Relaxed structures from a DFT study of an adlayer of CH3O on Si-terminated TiSi(210) (axes b < c < a)

They can include metastable forms and reference structures, such as a clean host or a free molecule. Learned potentials proposed many of the starting structures, and made any amorphous part.

A slab (C10H30O10Si32Ti32), relaxed in rev-vdW-DF2 with the first 36 atoms held:
114
Lattice="10.9641 0 0 -4.5495 8.8918 0 0 0 27.5" pbc="T T F"
Si -0.157 1.901 6
Si 4.657 3.206 6
Si -2.432 6.347 6
Si 2.382 7.652 6
Ti 2.087 3.151 6.142
Ti 6.984 4.295 6.142
Ti -0.188 7.597 6.142
Ti 4.709 8.741 6.142
Ti 1.447 0.019 6.636
Ti 6.344 1.162 6.636
Ti -0.828 4.465 6.636
Ti 4.069 5.608 6.636
Si 3.774 1.107 6.778
Si 8.588 2.413 6.778
Si 1.499 5.553 6.778
Si 6.313 6.859 6.778
Si 8.401 0.67 8.426
Si 2.251 1.975 8.426
Si 6.126 5.116 8.426
Si -0.024 6.421 8.426
Ti -0.319 1.92 8.568
Ti 4.578 3.064 8.568
Ti -2.594 6.366 8.568
Ti 2.303 7.51 8.568
Ti 7.73 3.234 9.062
Ti 1.663 4.377 9.062
Ti 5.455 7.68 9.062
Ti -0.612 8.823 9.062
Si 6.182 1.181 9.204
Si -0.907 4.322 9.204
Si 3.907 5.627 9.204
Si -3.182 8.768 9.204
Si -0.155 0.744 10.852
Si 3.72 3.885 10.852
Si -2.43 5.19 10.852
Si 1.445 8.331 10.852
Ti 8.254 0.689 10.99
Ti 2.16 1.839 11.027
Ti 5.955 5.137 10.972
Ti -0.084 6.28 10.976
Ti -0.737 3.132 11.447
Ti 3.034 6.462 11.439
Si 7.634 3.114 11.592
Ti -3.009 7.575 11.593
Ti 5.311 1.99 11.723
Si 1.507 4.384 11.699
Si 5.387 7.536 11.695
Si -0.766 8.848 11.743
Ti 3.603 3.82 13.322
Si 6.181 4.042 13.283
Si -0.825 7.051 13.326
Si 3.855 8.387 13.31
Ti -0.299 0.662 13.376
Si 1.311 2.665 13.424
Ti -2.519 5.137 13.357
Ti 1.355 8.319 13.421
Ti 7.985 1.957 13.8
Si 3.121 6.17 13.939
Si -0.912 3.378 13.975
Ti 3.007 0.827 14.237
Ti 5.576 6.323 14.213
Si -2.993 7.697 14.165
Si 5.472 1.968 14.326
Ti 0.769 5.215 14.299
O 6.392 8.141 14.971
O 4.987 0.41 15.095
O 9.724 2.002 15.108
O 4.018 2.711 15.11
O 2.012 6.92 15.145
O -2.871 6.273 15.24
O 6.754 2.136 15.548
O 2.463 0.7 16.133
O 5.405 5.859 16.054
H 7.158 4.06 16.234
O 0.649 4.851 16.155
H -1.03 6.552 16.159
H 2.439 3.344 16.258
C 3.533 3.337 16.32
H 3.923 4.356 16.315
C 6.193 8.497 16.339
C -2.066 6.287 16.42
C 5.155 0.233 16.511
H 0.231 0.575 16.498
C -1.138 2.393 16.487
C 2.585 6.939 16.468
H 3.33 7.748 16.513
H 5.112 8.524 16.526
C 6.792 3.093 16.608
H -1.576 3.392 16.599
H 6.221 0.188 16.736
H 3.077 5.983 16.658
H -0.079 2.445 16.767
H 0.079 8.211 16.813
H -2.071 5.28 16.857
H 4.725 1.087 17.034
H 5.79 3.235 17.021
H 6.665 7.758 16.986
H 9.292 1.671 17.119
H 3.855 2.794 17.217
H -2.459 7.008 17.15
H 1.807 7.097 17.216
H 7.439 2.711 17.41
C 5.476 5.824 17.436
C 2.273 0.831 17.494
C 0.613 4.903 17.535
H 1.621 1.695 17.751
H 6.523 5.758 17.796
H 4.94 4.951 17.865
H 0.25 5.883 17.911
H 5.024 6.719 17.91
H -0.057 4.136 17.974
H 1.617 4.738 17.98
H -2.746 8.828 17.954
H 3.214 0.988 18.063

A slab (C10H30O10Si32Ti32), relaxed in rev-vdW-DF2 with the first 36 atoms held:
114
Lattice="10.9641 0 0 -4.5495 8.8918 0 0 0 27.5" pbc="T T F"
Si -0.157 1.901 6
Si 4.657 3.206 6
Si -2.432 6.347 6
Si 2.382 7.652 6
Ti 2.087 3.151 6.142
Ti 6.984 4.295 6.142
Ti -0.188 7.597 6.142
Ti 4.709 8.741 6.142
Ti 1.447 0.019 6.636
Ti 6.344 1.162 6.636
Ti -0.828 4.465 6.636
Ti 4.069 5.608 6.636
Si 3.774 1.107 6.778
Si 8.588 2.413 6.778
Si 1.499 5.553 6.778
Si 6.313 6.859 6.778
Si 8.401 0.67 8.426
Si 2.251 1.975 8.426
Si 6.126 5.116 8.426
Si -0.024 6.421 8.426
Ti -0.319 1.92 8.568
Ti 4.578 3.064 8.568
Ti -2.594 6.366 8.568
Ti 2.303 7.51 8.568
Ti 7.73 3.234 9.062
Ti 1.663 4.377 9.062
Ti 5.455 7.68 9.062
Ti -0.612 8.823 9.062
Si 6.182 1.181 9.204
Si -0.907 4.322 9.204
Si 3.907 5.627 9.204
Si -3.182 8.768 9.204
Si -0.155 0.744 10.852
Si 3.72 3.885 10.852
Si -2.43 5.19 10.852
Si 1.445 8.331 10.852
Ti 8.237 0.694 10.959
Ti 2.163 1.849 10.997
Ti 5.983 5.107 11.032
Ti -0.132 6.302 11.026
Ti 5.319 1.989 11.437
Ti -0.726 3.146 11.408
Ti -3.001 7.583 11.531
Si 5.379 7.547 11.592
Si 7.668 3.062 11.675
Si 1.486 4.425 11.685
Si -0.765 8.849 11.674
Ti 3.045 6.434 11.75
Si 3.91 8.477 13.244
Si 1.261 2.724 13.325
Si 6.076 3.741 13.301
Ti 3.571 3.884 13.339
Ti 8.357 5.091 13.365
Ti 1.321 8.44 13.394
Ti -0.241 0.66 13.53
Si -0.954 7.147 13.455
Ti 5.729 6.33 13.767
Si -1.002 3.301 13.916
Ti 2.987 0.921 13.997
Ti 7.869 1.868 14.194
Ti 0.651 5.205 14.209
Si -3.118 7.753 14.282
Si 3.183 6.406 14.359
Si 5.269 1.89 14.563
O 7.135 5.426 14.934
O 2.738 4.829 15.07
O 1.894 7.29 15.161
O -0.19 0.906 15.367
O 4.536 6.489 15.492
O 2.832 0.97 15.795
O 7.991 1.683 16.029
O 0.291 5.176 16.041
O -3.114 7.61 15.976
H 1.043 2.376 16.098
H 5.937 4.297 16.147
O 5.015 2.479 16.153
C 6.88 4.844 16.201
C 0.113 1.842 16.344
H -1.941 5.919 16.25
H 4.251 8.375 16.28
H -0.692 2.592 16.395
H 7.695 4.148 16.447
C 2.941 4.491 16.459
H -1.124 7.45 16.517
C 1.646 7.782 16.491
H 1.996 8.819 16.534
H 2.558 3.479 16.608
C -2.082 6.929 16.646
C 4.738 7.435 16.552
H 4.01 4.522 16.673
H 5.814 7.617 16.666
H 0.565 7.742 16.658
H 6.815 5.633 16.965
H 2.395 5.2 17.086
C 2.834 0.895 17.179
H 2.153 7.17 17.247
H 0.219 1.362 17.334
C -0.081 4.836 17.331
C 8.319 1.547 17.379
H -1.105 4.418 17.378
H 1.979 0.296 17.526
H 3.759 0.424 17.549
H 9.236 0.96 17.515
C 5.417 2.414 17.489
H 4.314 7.023 17.484
H 2.757 1.896 17.635
H 6.348 2.966 17.675
H -2.328 6.879 17.722
H 5.555 1.38 17.844
H 8.483 2.536 17.85
H 0.599 4.08 17.771
H 7.523 1.036 17.944
H -0.057 5.725 17.994
H 4.631 2.872 18.119

A slab (C10H30O10Si32Ti32), relaxed in rev-vdW-DF2 with the first 36 atoms held:
114
Lattice="10.9641 0 0 -4.5495 8.8918 0 0 0 27.5" pbc="T T F"
Si -0.157 1.901 6
Si 4.657 3.206 6
Si -2.432 6.347 6
Si 2.382 7.652 6
Ti 2.087 3.151 6.142
Ti 6.984 4.295 6.142
Ti -0.188 7.597 6.142
Ti 4.709 8.741 6.142
Ti 1.447 0.019 6.636
Ti 6.344 1.162 6.636
Ti -0.828 4.465 6.636
Ti 4.069 5.608 6.636
Si 3.774 1.107 6.778
Si 8.588 2.413 6.778
Si 1.499 5.553 6.778
Si 6.313 6.859 6.778
Si 8.401 0.67 8.426
Si 2.251 1.975 8.426
Si 6.126 5.116 8.426
Si -0.024 6.421 8.426
Ti -0.319 1.92 8.568
Ti 4.578 3.064 8.568
Ti -2.594 6.366 8.568
Ti 2.303 7.51 8.568
Ti 7.73 3.234 9.062
Ti 1.663 4.377 9.062
Ti 5.455 7.68 9.062
Ti -0.612 8.823 9.062
Si 6.182 1.181 9.204
Si -0.907 4.322 9.204
Si 3.907 5.627 9.204
Si -3.182 8.768 9.204
Si -0.155 0.744 10.852
Si 3.72 3.885 10.852
Si -2.43 5.19 10.852
Si 1.445 8.331 10.852
Ti 8.249 0.684 10.995
Ti 2.174 1.852 11.022
Ti 5.957 5.104 11.033
Ti -0.108 6.283 10.985
Ti 5.357 2.018 11.48
Ti -0.747 3.161 11.481
Ti 3.05 6.448 11.479
Ti -3.013 7.626 11.623
Si -0.743 8.876 11.634
Si 7.656 3.108 11.661
Si 1.503 4.399 11.655
Si 5.38 7.517 11.674
Ti 3.543 3.919 13.325
Si -0.868 7.107 13.304
Si 3.828 8.356 13.33
Ti 1.303 8.459 13.323
Ti -0.246 0.571 13.355
Si 1.232 2.664 13.358
Ti -2.43 5.037 13.372
Si 6.153 3.794 13.514
Ti 3.161 0.874 13.886
Ti 7.983 1.903 13.86
Ti 0.637 5.226 14.04
Ti 5.668 6.3 14.055
Si 2.968 6.277 14.309
Si -2.967 7.61 14.324
Si -0.854 3.071 14.515
O 6.342 8.188 15.028
O 5.144 0.676 15.057
O 3.709 2.642 15.051
Si 5.581 2.388 15.403
O -2.078 8.593 15.565
O 7.274 1.82 15.78
H 1.831 3.018 15.818
O 5.838 5.668 15.825
O 0.359 5.51 15.854
O 3.127 6.935 15.898
H 0.466 7.683 15.902
O -0.377 2.57 16.134
H 4.604 8.384 16.107
C 2.866 3.027 16.168
C 0.808 8.676 16.197
C 5.682 8.45 16.294
H 7.479 4.536 16.351
H 1.878 8.627 16.402
H 3.149 4.029 16.496
H -1.156 6.744 16.502
H 10.506 0.564 16.608
C 6.849 5.371 16.724
H -1.412 5.019 16.791
C -0.647 5.812 16.778
H 7.535 6.227 16.874
C -2.433 8.876 16.918
H 1.412 0.819 16.97
H 8.861 1.475 17.024
H 2.988 2.318 16.992
O 5.33 2.887 16.955
H 5.961 7.69 17.032
H 4.797 0.152 17.064
C 7.826 1.8 17.096
C 3.141 6.338 17.172
H 4.035 5.7 17.296
C -0.093 2.994 17.444
H 2.225 5.747 17.351
H -2.873 7.99 17.398
H 3.024 0.251 17.48
H 7.796 2.808 17.536
H 0.677 3.781 17.473
H 7.261 1.111 17.742
H 6.434 5.09 17.713
H -0.225 5.92 17.798
H 3.189 7.145 17.928
H 0.279 2.128 18.027
H -0.989 3.372 17.968
C 5.141 2.669 18.323
H 5.109 1.596 18.584
H 4.191 3.131 18.649
H 5.96 3.134 18.9

A slab (C12H36O12Si32Ti32), relaxed in rev-vdW-DF2 with the first 36 atoms held:
124
Lattice="10.9641 0 0 -4.5495 8.8918 0 0 0 27.5" pbc="T T F"
Si -0.157 1.901 6
Si 4.657 3.206 6
Si -2.432 6.347 6
Si 2.382 7.652 6
Ti 2.087 3.151 6.142
Ti 6.984 4.295 6.142
Ti -0.188 7.597 6.142
Ti 4.709 8.741 6.142
Ti 1.447 0.019 6.636
Ti 6.344 1.162 6.636
Ti -0.828 4.465 6.636
Ti 4.069 5.608 6.636
Si 3.774 1.107 6.778
Si 8.588 2.413 6.778
Si 1.499 5.553 6.778
Si 6.313 6.859 6.778
Si 8.401 0.67 8.426
Si 2.251 1.975 8.426
Si 6.126 5.116 8.426
Si -0.024 6.421 8.426
Ti -0.319 1.92 8.568
Ti 4.578 3.064 8.568
Ti -2.594 6.366 8.568
Ti 2.303 7.51 8.568
Ti 7.73 3.234 9.062
Ti 1.663 4.377 9.062
Ti 5.455 7.68 9.062
Ti -0.612 8.823 9.062
Si 6.182 1.181 9.204
Si -0.907 4.322 9.204
Si 3.907 5.627 9.204
Si -3.182 8.768 9.204
Si -0.155 0.744 10.852
Si 3.72 3.885 10.852
Si -2.43 5.19 10.852
Si 1.445 8.331 10.852
Ti 8.251 0.73 10.982
Ti 2.212 1.814 10.983
Ti -0.123 6.274 10.996
Ti 5.957 5.098 11.051
Ti -0.779 3.14 11.445
Ti 5.342 2.007 11.514
Ti 3.016 6.436 11.536
Ti -2.986 7.605 11.472
Si 1.48 4.345 11.551
Si 5.378 7.522 11.644
Si -0.736 8.833 11.635
Si 7.636 3.122 11.692
Si 1.1 2.646 13.174
Si 3.855 8.432 13.227
Si -0.962 7.064 13.343
Ti -0.286 0.588 13.403
Ti 3.37 3.881 13.386
Ti -2.562 5.035 13.427
Si 6 3.796 13.546
Ti 1.247 8.407 13.453
Ti 3.021 0.845 13.806
Ti 0.663 5.135 13.757
Ti 8.04 1.989 13.925
Si 2.916 6.402 14.07
Ti 5.506 6.356 14.085
Si -3.178 7.538 14.153
O 9.736 1.748 14.889
O 3.423 2.544 15.008
O 4.965 0.716 15.144
O 2.333 4.998 15.059
O 2.083 7.449 15.237
Si 5.336 2.458 15.416
H 6.091 8.832 15.403
O -2.274 4.496 15.576
O -2.48 8.276 15.626
H 1.524 2.965 15.742
O 7.051 2.119 15.844
C 10.258 0.898 15.872
H 2.039 1.292 15.894
H 7.382 0.277 16.034
C 2.375 2.327 15.977
Si -0.606 4.687 15.967
O 5.323 6.353 15.967
H 3.925 7.77 16.12
H -0.1 7.905 16.227
C 2.892 8.106 16.218
C 4.671 0.065 16.417
H 0.104 1.399 16.407
H 6.794 4.493 16.373
H 7.615 6.056 16.361
C 2.538 5.015 16.491
C 7.751 4.993 16.533
H 9.504 0.545 16.59
H 3.499 4.545 16.703
H 3.813 0.551 16.885
H 2.521 6.038 16.855
H 2.749 2.519 16.986
H 8.695 2.483 17.01
O 4.937 2.961 16.983
H 1.729 4.463 16.977
O -0.658 6.054 16.987
C -2.899 8.223 16.982
H 5.533 0.174 17.082
C 7.654 2.186 17.142
O -0.265 3.464 17.104
H -3.976 8.032 17.064
H 2.517 7.867 17.229
C 5.283 6.222 17.354
H 1.851 0.294 17.484
H -2.346 7.437 17.516
H 8.115 4.823 17.56
H 5.034 5.192 17.65
H 7.608 1.214 17.663
H 7.146 2.926 17.761
H 6.251 6.465 17.826
H 4.532 6.897 17.809
C 4.856 2.575 18.335
C -0.182 6.258 18.294
H 0.112 7.316 18.412
C -0.462 3.205 18.477
H 0.7 5.64 18.533
H 5.415 1.655 18.564
H -0.674 2.129 18.616
H 3.802 2.409 18.631
H -1.303 3.774 18.911
H 5.258 3.386 18.97
H -0.963 6.045 19.05
H 0.449 3.443 19.057

A slab (C12H36O12Si32Ti32), relaxed in rev-vdW-DF2 with the first 36 atoms held:
124
Lattice="10.9641 0 0 -4.5495 8.8918 0 0 0 27.5" pbc="T T F"
Si -0.157 1.901 6
Si 4.657 3.206 6
Si -2.432 6.347 6
Si 2.382 7.652 6
Ti 2.087 3.151 6.142
Ti 6.984 4.295 6.142
Ti -0.188 7.597 6.142
Ti 4.709 8.741 6.142
Ti 1.447 0.019 6.636
Ti 6.344 1.162 6.636
Ti -0.828 4.465 6.636
Ti 4.069 5.608 6.636
Si 3.774 1.107 6.778
Si 8.588 2.413 6.778
Si 1.499 5.553 6.778
Si 6.313 6.859 6.778
Si 8.401 0.67 8.426
Si 2.251 1.975 8.426
Si 6.126 5.116 8.426
Si -0.024 6.421 8.426
Ti -0.319 1.92 8.568
Ti 4.578 3.064 8.568
Ti -2.594 6.366 8.568
Ti 2.303 7.51 8.568
Ti 7.73 3.234 9.062
Ti 1.663 4.377 9.062
Ti 5.455 7.68 9.062
Ti -0.612 8.823 9.062
Si 6.182 1.181 9.204
Si -0.907 4.322 9.204
Si 3.907 5.627 9.204
Si -3.182 8.768 9.204
Si -0.155 0.744 10.852
Si 3.72 3.885 10.852
Si -2.43 5.19 10.852
Si 1.445 8.331 10.852
Ti 8.239 0.679 11.023
Ti 2.176 1.843 11.022
Ti 5.964 5.128 11.02
Ti -0.103 6.282 10.995
Ti 5.341 2.012 11.52
Ti -0.72 3.16 11.464
Ti 3.062 6.454 11.477
Si 1.514 4.421 11.625
Ti -3.023 7.602 11.558
Si -0.747 8.83 11.606
Si 7.668 3.109 11.655
Si 5.389 7.527 11.701
Ti -0.221 0.651 13.347
Si 1.219 2.739 13.307
Ti 3.544 4.046 13.347
Si -0.967 7.14 13.293
Si 3.823 8.263 13.343
Si 6.164 3.848 13.375
Ti -2.447 5.085 13.358
Ti 1.319 8.368 13.41
Ti 3.081 0.9 13.763
Ti 7.731 1.818 13.85
Ti 0.542 5.234 13.842
Ti 5.765 6.31 14.081
Si -2.961 7.778 14.511
O -1.048 4.154 14.819
O 3.893 2.538 14.857
O 3.686 5.524 15.041
O 6.256 8.202 14.986
O 4.712 0.285 15.145
Si 5.605 1.843 15.094
Si -0.746 2.388 15.097
Si 2.413 6.779 15.145
H 8.1 4.902 15.509
H 2.352 1.252 15.614
O 8.62 2.117 15.796
C 2.901 2.218 15.848
H 2.125 2.981 15.851
C -1.811 4.802 15.855
O 1.212 5.622 15.861
O 6.252 5.755 15.865
H -1.409 5.793 16.054
H 4.609 8.717 16.059
H 4.696 4.175 16.247
H -0.257 7.498 16.226
O -2.492 7.556 16.172
C 3.908 4.914 16.34
C 5.651 8.459 16.252
C 0.09 8.513 16.412
O 0.161 2.608 16.535
O 2.889 7.559 16.585
H 10.737 0.386 16.734
O 5.661 2.242 16.744
H 2.98 4.449 16.668
H 3.362 2.086 16.828
H -1.836 4.188 16.76
H 5.689 7.555 16.864
H 1.082 8.526 16.863
H 3.931 0.14 17.056
C 6.635 5.36 17.133
H 4.209 5.679 17.05
H 7.505 1.124 17.206
C 8.316 1.851 17.164
H 6.651 4.26 17.222
C 0.861 5.489 17.236
H -0.034 4.879 17.328
H 7.633 5.737 17.411
H 1.881 0.299 17.474
C -2.664 8.085 17.456
H 9.188 1.435 17.675
H 8.005 2.773 17.682
H 0.67 6.47 17.693
H 1.663 5 17.809
C 0.281 2.5 17.93
H 5.94 5.739 17.919
H -3.592 7.748 17.943
C 3.036 7.517 17.984
C 5.27 2.277 18.09
H -1.829 7.744 18.1
H 1.296 2.818 18.23
H 0.148 1.463 18.289
H 4.693 3.194 18.313
H 3.993 7.99 18.266
H 4.661 1.404 18.387
H 3.027 6.501 18.409
H -0.442 3.136 18.475
H 2.227 8.092 18.478
H 6.166 2.288 18.739

A slab (C12H36O12Si32Ti32), relaxed in rev-vdW-DF2 with the first 36 atoms held:
124
Lattice="10.9641 0 0 -4.5495 8.8918 0 0 0 27.5" pbc="T T F"
Si -0.157 1.901 6
Si 4.657 3.206 6
Si -2.432 6.347 6
Si 2.382 7.652 6
Ti 2.087 3.151 6.142
Ti 6.984 4.295 6.142
Ti -0.188 7.597 6.142
Ti 4.709 8.741 6.142
Ti 1.447 0.019 6.636
Ti 6.344 1.162 6.636
Ti -0.828 4.465 6.636
Ti 4.069 5.608 6.636
Si 3.774 1.107 6.778
Si 8.588 2.413 6.778
Si 1.499 5.553 6.778
Si 6.313 6.859 6.778
Si 8.401 0.67 8.426
Si 2.251 1.975 8.426
Si 6.126 5.116 8.426
Si -0.024 6.421 8.426
Ti -0.319 1.92 8.568
Ti 4.578 3.064 8.568
Ti -2.594 6.366 8.568
Ti 2.303 7.51 8.568
Ti 7.73 3.234 9.062
Ti 1.663 4.377 9.062
Ti 5.455 7.68 9.062
Ti -0.612 8.823 9.062
Si 6.182 1.181 9.204
Si -0.907 4.322 9.204
Si 3.907 5.627 9.204
Si -3.182 8.768 9.204
Si -0.155 0.744 10.852
Si 3.72 3.885 10.852
Si -2.43 5.19 10.852
Si 1.445 8.331 10.852
Ti 8.231 0.691 10.977
Ti 2.197 1.825 10.966
Ti 5.975 5.135 11.013
Ti -0.124 6.271 11.052
Ti 5.317 1.984 11.434
Ti 3.08 6.464 11.511
Ti -2.998 7.604 11.503
Ti -0.748 3.138 11.56
Si 5.385 7.582 11.598
Si -0.757 8.796 11.612
Si 7.645 3.064 11.685
Si 1.517 4.433 11.708
Si 1.429 2.63 13.269
Si 6.047 3.82 13.271
Ti 1.236 8.323 13.338
Si 3.836 8.355 13.28
Ti -0.22 0.601 13.411
Ti 3.582 3.949 13.354
Si -1.113 7.081 13.43
Ti 8.339 5.036 13.481
Ti 2.987 0.735 13.822
Ti 5.61 6.453 13.755
Si -0.764 3.193 14.095
Ti 0.802 5.23 14.146
Ti 7.799 1.809 14.152
Si 5.172 1.858 14.336
O 1.866 7.115 15.01
O 6.711 8.033 14.983
O 8.741 3.594 15.076
O 7.018 5.681 15.142
O -0.465 1.829 15.221
O 2.755 4.746 15.184
Si 3.501 6.376 15.192
Si -2.708 7.148 15.372
O -1.937 8.78 15.706
H 6.335 3.872 15.87
H 6.012 0.015 15.957
O 7.801 1.248 15.97
H 1.418 1.586 15.998
O 4.917 2.114 16.038
O 0.177 5.225 16.008
H 0.134 7.677 15.961
H 5.018 8.628 15.98
H 2.805 2.926 16.105
C 1.204 7.851 16.082
C 6.375 4.919 16.175
C 5.969 8.162 16.226
C 0.49 2.092 16.251
H 0.663 3.168 16.314
H 5.346 5.273 16.271
C 2.92 3.967 16.39
C 8.851 3.726 16.516
H -1.995 4.78 16.748
H 5.805 7.172 16.652
H 3.934 4.104 16.763
H -1.263 3.166 16.888
O 3.474 6.603 16.883
H -4.427 8.764 16.942
H 3.181 1.333 17.043
H 7.956 3.307 16.963
O -2.537 6.741 16.989
C 2.867 0.293 17.057
H 2.199 4.272 17.148
H 6.896 5.04 17.125
H 1.554 7.505 17.056
H 0.115 1.731 17.224
C 8.147 0.936 17.282
C 5.341 2.112 17.365
C 0.259 5.403 17.38
H 9.235 1.002 17.45
H 6.207 2.768 17.537
H -0.883 8.574 17.502
H 3.275 8.807 17.544
H 1.968 0.198 17.68
H 5.6 1.104 17.73
H 1.258 5.735 17.722
H -0.461 6.165 17.728
H 0.03 4.467 17.939
H 7.697 1.623 18.02
H 4.523 2.492 18.014
H 4.668 5.51 18.215
C 3.982 6.374 18.164
C -2.943 6.683 18.329
H 6.977 7.011 18.473
H 4.526 7.263 18.537
H -2.853 5.647 18.705
H 3.15 6.177 18.867
H -2.293 7.32 18.956

A slab (C14H42O14Si32Ti32), relaxed in rev-vdW-DF2 with the first 36 atoms held:
134
Lattice="10.9641 0 0 -4.5495 8.8918 0 0 0 27.5" pbc="T T F"
Si -0.157 1.901 6
Si 4.657 3.206 6
Si -2.432 6.347 6
Si 2.382 7.652 6
Ti 2.087 3.151 6.142
Ti 6.984 4.295 6.142
Ti -0.188 7.597 6.142
Ti 4.709 8.741 6.142
Ti 1.447 0.019 6.636
Ti 6.344 1.162 6.636
Ti -0.828 4.465 6.636
Ti 4.069 5.608 6.636
Si 3.774 1.107 6.778
Si 8.588 2.413 6.778
Si 1.499 5.553 6.778
Si 6.313 6.859 6.778
Si 8.401 0.67 8.426
Si 2.251 1.975 8.426
Si 6.126 5.116 8.426
Si -0.024 6.421 8.426
Ti -0.319 1.92 8.568
Ti 4.578 3.064 8.568
Ti -2.594 6.366 8.568
Ti 2.303 7.51 8.568
Ti 7.73 3.234 9.062
Ti 1.663 4.377 9.062
Ti 5.455 7.68 9.062
Ti -0.612 8.823 9.062
Si 6.182 1.181 9.204
Si -0.907 4.322 9.204
Si 3.907 5.627 9.204
Si -3.182 8.768 9.204
Si -0.155 0.744 10.852
Si 3.72 3.885 10.852
Si -2.43 5.19 10.852
Si 1.445 8.331 10.852
Ti 2.159 1.836 11
Ti 5.957 5.128 11.029
Ti -0.083 6.276 10.977
Ti 8.234 0.684 11.065
Ti 5.341 2.019 11.485
Ti -0.735 3.167 11.482
Ti 3.068 6.442 11.467
Ti -2.99 7.598 11.531
Si 7.659 3.126 11.631
Si 1.514 4.384 11.649
Si 5.396 7.546 11.648
Si -0.765 8.866 11.662
Si -1.049 7.058 13.246
Si 1.172 2.655 13.302
Ti 3.541 3.81 13.346
Ti -2.625 5.13 13.321
Si 3.781 8.147 13.343
Ti 10.587 0.619 13.393
Si 6.086 3.838 13.353
Ti 1.257 8.43 13.41
Ti 7.843 1.851 13.784
Ti 2.855 0.861 13.881
Ti 0.514 5.068 13.959
Ti 5.597 6.383 14.027
O -0.481 8.178 14.646
O 9.469 1.597 14.832
O 2.623 5.08 14.882
O 7.577 6.363 14.88
Si 2.428 6.837 14.907
O 6.164 1.244 15.029
Si -3.617 8.19 15.054
Si 4.811 2.491 15.182
H -2.268 4.753 15.563
O -0.038 4.698 15.682
O 5.022 6.199 15.755
O 3.578 1.507 15.927
C 7.873 5.407 15.937
H 2.121 3.43 15.985
C -0.5 7.742 16.017
H 7.673 0.302 16.102
H -0.105 6.728 16.058
C 9.875 1.848 16.17
H -0.035 2.154 16.169
C 2.623 4.382 16.161
H 6.986 4.805 16.157
C 6.889 1.042 16.283
H -1.529 7.769 16.392
O 5.444 3.302 16.521
H 3.664 4.259 16.459
O 2.419 7.097 16.536
H 7.309 1.996 16.617
H 9.262 2.641 16.621
H 0.116 8.421 16.606
O -3.82 8.281 16.706
H 9.777 0.926 16.768
H -2.72 5.907 16.841
H 2.082 4.957 16.907
H 6.203 0.67 17.052
H 1.905 1.409 17.114
C -0.2 4.608 17.07
C 5.076 6.335 17.145
C 2.985 1.554 17.228
H -1.257 4.461 17.365
H 4.968 7.394 17.43
H 0.368 3.764 17.499
H 6.029 5.955 17.546
H 0.123 5.531 17.58
H 4.274 5.76 17.624
H 3.17 2.517 17.718
H 3.39 0.757 17.871
C 5.538 3.15 17.939
C 2.206 7.225 17.916
H 1.164 7.514 18.131
C -3.456 8.146 18.07
H -2.404 7.852 18.208
H 5.409 2.109 18.275
H 6.528 3.518 18.267
H 2.88 7.993 18.334
H 4.776 3.769 18.443
H 2.404 6.278 18.448
H 0.919 0.213 18.589
H 6.9 7.376 18.563
H 8.879 1.913 19.178
Si -2.42 4.823 19.56
O -1.425 6.194 19.778
C 9.289 2.274 20.145
O -1.294 3.633 20.083
H -0.788 1.666 20.388
H 0.472 5.521 20.371
H 0.145 7.28 20.545
C -0.293 6.272 20.637
O 7.354 4.859 20.765
H 8.522 2.093 20.92
H -0.563 6.112 21.695
C 7.646 5.089 22.142
H -3.046 6.144 22.319
H 8.474 4.449 22.495
H 6.748 4.858 22.734
